Relaxed structures: C2/c SrSiO3(11-1) on Fm-3m TbN(100)

1 cell of SrSiO3(11-1) on 6 of TbN(100), with [1-10] along [011]; the film is strained by −2.1% and −4.8% in the plane and +3.0% along its normal. The learned potential PET-MAD placed the film on the substrate, for up to three pairs of terminations. DFT then relaxed up to 6 Å on each side of the interface, with the rest of the substrate held and the rest of the film rigid, and the same atoms of each slab alone.

The interface (54 N, 72 O, 24 Si, 24 Sr and 54 Tb atoms), relaxed in r2SCAN+rVV10:
228
Lattice="6.9516 0 0 0 10.4274 0 0 0 60.48" pbc="T T F"
N 1.733 1.734 7.249
N 5.209 1.734 7.249
Tb 0 3.474 7.215
Tb 3.476 3.474 7.215
N 1.733 5.21 7.249
N 5.209 5.21 7.249
Tb 0 6.95 7.215
Tb 3.476 6.95 7.215
N 1.733 8.686 7.249
N 5.209 8.686 7.249
Tb 0 10.425 7.215
Tb 3.476 10.425 7.215
Tb 1.742 1.739 9.588
Tb 5.218 1.739 9.588
N 3.47 3.474 9.571
N 6.946 3.474 9.571
Tb 1.742 5.214 9.588
Tb 5.218 5.214 9.588
N 3.47 6.95 9.571
N 6.946 6.95 9.571
Tb 1.742 8.69 9.588
Tb 5.218 8.69 9.588
N 3.47 10.426 9.571
N 6.946 10.426 9.571
Tb 0 0 12.031
Tb 3.476 0 12.031
N 1.738 1.738 12.031
N 5.214 1.738 12.031
Tb 0 3.476 12.031
Tb 3.476 3.476 12.031
N 1.738 5.214 12.031
N 5.214 5.214 12.031
Tb 0 6.952 12.031
Tb 3.476 6.952 12.031
N 1.738 8.69 12.031
N 5.214 8.69 12.031
N 0 0 14.489
N 3.476 0 14.489
Tb 1.738 1.738 14.489
Tb 5.214 1.738 14.489
N 0 3.476 14.489
N 3.476 3.476 14.489
Tb 1.738 5.214 14.489
Tb 5.214 5.214 14.489
N 0 6.952 14.489
N 3.476 6.952 14.489
Tb 1.738 8.69 14.489
Tb 5.214 8.69 14.489
Tb 0 0 16.946
Tb 3.476 0 16.946
N 1.738 1.738 16.946
N 5.214 1.738 16.946
Tb 0 3.476 16.946
Tb 3.476 3.476 16.946
N 1.738 5.214 16.946
N 5.214 5.214 16.946
Tb 0 6.952 16.946
Tb 3.476 6.952 16.946
N 1.738 8.69 16.946
N 5.214 8.69 16.946
N 0 0 19.404
N 3.476 0 19.404
Tb 1.738 1.738 19.404
Tb 5.214 1.738 19.404
N 0 3.476 19.404
N 3.476 3.476 19.404
Tb 1.738 5.214 19.404
Tb 5.214 5.214 19.404
N 0 6.952 19.404
N 3.476 6.952 19.404
Tb 1.738 8.69 19.404
Tb 5.214 8.69 19.404
Tb 0 0 21.862
Tb 3.476 0 21.862
N 1.738 1.738 21.862
N 5.214 1.738 21.862
Tb 0 3.476 21.862
Tb 3.476 3.476 21.862
N 1.738 5.214 21.862
N 5.214 5.214 21.862
Tb 0 6.952 21.862
Tb 3.476 6.952 21.862
N 1.738 8.69 21.862
N 5.214 8.69 21.862
Tb 1.716 1.736 24.311
Tb 5.248 1.752 24.313
N 3.491 3.493 24.336
N 6.939 3.49 24.294
Tb 1.726 5.203 24.322
Tb 5.228 5.194 24.326
Tb 1.737 8.702 24.316
Tb 5.216 8.693 24.323
N 0.016 10.417 24.289
N 3.462 10.407 24.348
N 3.474 6.956 24.363
N 6.95 6.954 24.376
N 1.787 1.741 26.614
N 5.19 1.756 26.616
N 1.732 5.227 26.633
Tb 3.502 0.039 26.691
Tb 3.463 3.444 26.656
Tb 3.468 6.941 26.723
Tb 6.951 6.945 26.715
N 5.209 8.667 26.653
Tb 6.934 0.009 26.756
N 5.194 5.209 26.829
Tb 0.043 3.481 26.86
N 1.736 8.692 26.858
O 6.896 0.343 28.977
O 0 3.206 29.176
Si 6.596 1.733 29.673
O 4.98 1.844 29.995
Sr 1.54 9.348 29.965
Sr 4.843 4.364 30.078
O 2.5 5.252 30.541
O 3.254 0.111 31.006
O 0.402 1.559 31.159
Si 4.121 1.394 31.313
Si 2.82 6.324 31.645
O 2.449 7.859 31.572
O 4.493 6.32 31.817
O 3.59 2.772 31.898
Sr 1.394 3.57 32.135
Sr 4.73 8.846 32.235
O 0.227 9.623 32.359
Si 6.88 0.754 32.518
O 5.214 0.862 32.471
O 6.149 4.475 32.473
O 2.208 5.847 33.126
Si 5.463 5.776 33.063
O 6.193 7.059 33.628
O 0.378 1.629 33.766
Sr 1.314 8.139 34.011
Sr 4.914 2.771 34.169
O 4.466 5.304 34.31
O 3.807 8.965 34.433
O 2.433 3.717 34.6
Si 2.813 5.247 34.557
O 3.853 1.132 35.52
Si 3.479 10.032 35.563
O 2.468 6.263 35.724
O 1.83 9.987 35.784
Sr 1.394 2.088 35.973
Sr 4.943 7.201 36.042
O 5.946 3.111 36.377
O 0.074 8.272 36.483
Si 0.83 9.538 37.039
O 4.093 9.476 37.011
Si 6.33 4.11 37.542
O 5.992 5.645 37.513
O 0.141 0.414 37.602
O 1.027 3.999 37.733
Sr 4.906 1.302 38.002
Sr 1.43 6.515 38
O 1.829 9.031 38.268
O 2.718 2.191 38.403
O 3.817 7.388 38.487
Si 3.478 8.923 38.459
Si 2.028 3.496 38.963
O 5.715 3.558 38.991
O 2.781 4.765 39.516
O 3.861 9.92 39.625
Sr 1.463 0.519 40.028
Sr 4.864 5.834 39.96
O 1.027 3.048 40.218
O 0.387 6.767 40.278
Si 6.329 3.001 40.439
O 5.958 1.472 40.48
Si 0.037 7.8 41.432
O 0.412 9.327 41.39
O 5.979 4.03 41.594
O 5.34 7.755 41.654
Sr 4.904 10.283 41.843
Sr 1.502 4.968 41.912
O 2.505 0.879 42.247
O 3.584 6.039 42.353
O 0.652 7.243 42.881
Si 4.34 7.305 42.909
Si 2.889 1.877 43.412
O 2.551 3.413 43.383
O 3.651 8.609 43.472
O 4.537 1.766 43.603
Sr 4.941 4.283 43.87
Sr 1.464 9.497 43.872
O 5.34 6.799 44.138
Si 0.037 6.691 44.328
O 6.228 10.386 44.272
O 0.376 5.155 44.357
Si 5.538 1.263 44.833
O 2.273 1.326 44.861
O 6.291 2.533 45.386
O 0.42 7.688 45.495
Sr 1.423 3.601 45.83
Sr 4.973 8.714 45.898
O 4.537 0.816 46.088
O 3.897 4.535 46.148
Si 2.888 0.768 46.308
O 2.517 9.667 46.35
Si 3.559 5.555 47.324
O 3.92 7.088 47.299
O 2.561 1.837 47.428
O 1.902 5.496 47.539
Sr 1.449 8.038 47.723
Sr 5.031 2.691 47.821
O 5.979 9.136 48.096
O 0.147 3.755 48.168
O 4.132 4.939 48.768
Si 0.884 5.018 48.76
O 0.212 6.327 49.343
Si 6.382 10.038 49.331
O 6.119 1.186 49.418
O 1.08 9.886 49.465
Sr 1.601 1.937 49.577
Sr 4.963 7.187 49.944
O 1.823 4.43 50.012
Si 3.498 4.416 50.229
O 2.747 8.105 50.221
O 3.894 2.89 50.313
O 5.788 9.415 50.733
Si 2.076 9.455 50.746
O 2.863 0.36 51.036
O 3.759 5.47 51.36
Sr 1.483 6.523 51.639
Sr 4.873 1.18 51.75
O 1.14 9.039 52.025
O 6.198 7.345 52.246
Si 6.429 8.92 52.263
O 5.87 10.021 53.226

The strained slab of C2/c SrSiO3(11-1) alone (72 O, 24 Si and 24 Sr atoms), relaxed in r2SCAN+rVV10:
120
Lattice="6.9516 0 0 0 10.4274 0 0 0 38.4" pbc="T T F"
O 0.519 0.776 6.919
Si 6.915 1.876 7.888
O 0.193 3.451 7.909
O 5.255 1.754 8.133
Sr 1.508 9.611 8.399
Sr 4.915 4.278 8.494
O 2.614 5.318 8.778
O 3.514 0.018 9.114
Si 4.312 1.348 9.407
O 0.601 1.379 9.416
O 2.493 7.904 9.832
O 3.653 2.705 9.932
Si 2.885 6.374 9.907
O 4.558 6.356 10.124
Sr 1.428 3.601 10.206
Sr 4.789 8.853 10.553
O 5.308 0.904 10.683
O 0.271 9.604 10.723
Si 0.006 0.752 10.815
O 6.176 4.464 10.79
Si 5.504 5.777 11.374
O 2.255 5.853 11.371
O 0.414 1.655 12.048
O 6.24 7.047 11.958
Sr 1.359 8.101 12.322
Sr 4.934 2.758 12.416
O 4.487 5.299 12.596
O 3.831 8.955 12.705
O 2.471 3.701 12.836
Si 2.83 5.236 12.814
O 3.874 1.126 13.786
Si 3.499 10.026 13.828
O 2.489 6.257 13.989
O 1.85 9.981 14.05
Sr 1.415 2.082 14.239
Sr 4.964 7.195 14.308
O 5.967 3.105 14.643
O 0.095 8.265 14.749
Si 0.85 9.531 15.305
O 4.114 9.469 15.277
Si 6.351 4.104 15.808
O 6.013 5.639 15.779
O 0.161 0.408 15.868
O 1.047 3.993 15.999
Sr 4.926 1.296 16.267
Sr 1.451 6.509 16.265
O 1.85 9.025 16.534
O 2.738 2.185 16.668
Si 3.499 8.917 16.724
O 3.838 7.382 16.753
Si 2.048 3.489 17.229
O 5.735 3.552 17.257
O 2.801 4.759 17.782
O 3.882 9.914 17.891
Sr 4.885 5.828 18.226
Sr 1.483 0.513 18.294
O 1.048 3.042 18.484
O 0.407 6.761 18.544
O 5.979 1.466 18.746
Si 6.35 2.994 18.704
Si 0.058 7.794 19.698
O 0.433 9.321 19.656
O 5.999 4.024 19.859
O 5.361 7.748 19.92
Sr 4.925 10.277 20.109
Sr 1.523 4.962 20.177
O 2.526 0.873 20.512
O 3.605 6.033 20.619
O 0.673 7.237 21.146
Si 4.361 7.299 21.175
O 2.571 3.406 21.649
Si 2.909 1.871 21.678
O 3.672 8.603 21.738
O 4.558 1.76 21.869
Sr 4.961 4.277 22.135
Sr 1.485 9.491 22.137
O 5.36 6.792 22.404
O 6.249 10.38 22.538
O 0.396 5.149 22.623
Si 0.058 6.684 22.594
O 2.294 1.319 23.126
Si 5.559 1.257 23.099
O 6.312 2.526 23.652
O 0.44 7.681 23.761
Sr 1.444 3.595 24.096
Sr 4.994 8.708 24.163
O 4.558 0.809 24.354
O 3.918 4.529 24.414
Si 2.909 0.762 24.574
O 2.538 9.661 24.616
Si 3.58 5.549 25.59
O 3.941 7.082 25.565
O 2.582 1.831 25.694
O 1.923 5.49 25.805
Sr 1.469 8.032 25.989
Sr 5.051 2.685 26.087
O 0.168 3.749 26.434
O 6 9.13 26.362
O 4.153 4.932 27.034
Si 0.905 5.011 27.026
O 0.233 6.321 27.609
Si 6.403 10.031 27.597
O 6.139 1.179 27.684
O 1.101 9.88 27.731
Sr 1.621 1.93 27.843
Sr 4.984 7.181 28.21
O 1.844 4.424 28.278
Si 3.518 4.41 28.494
O 2.768 8.099 28.487
O 3.914 2.884 28.578
Si 2.096 9.448 29.011
O 5.809 9.409 28.999
O 2.883 0.353 29.302
O 3.779 5.464 29.626
Sr 1.503 6.517 29.905
Sr 4.894 1.174 30.015
O 1.161 9.033 30.291
O 6.219 7.339 30.512
Si 6.449 8.914 30.528
O 5.891 10.014 31.492
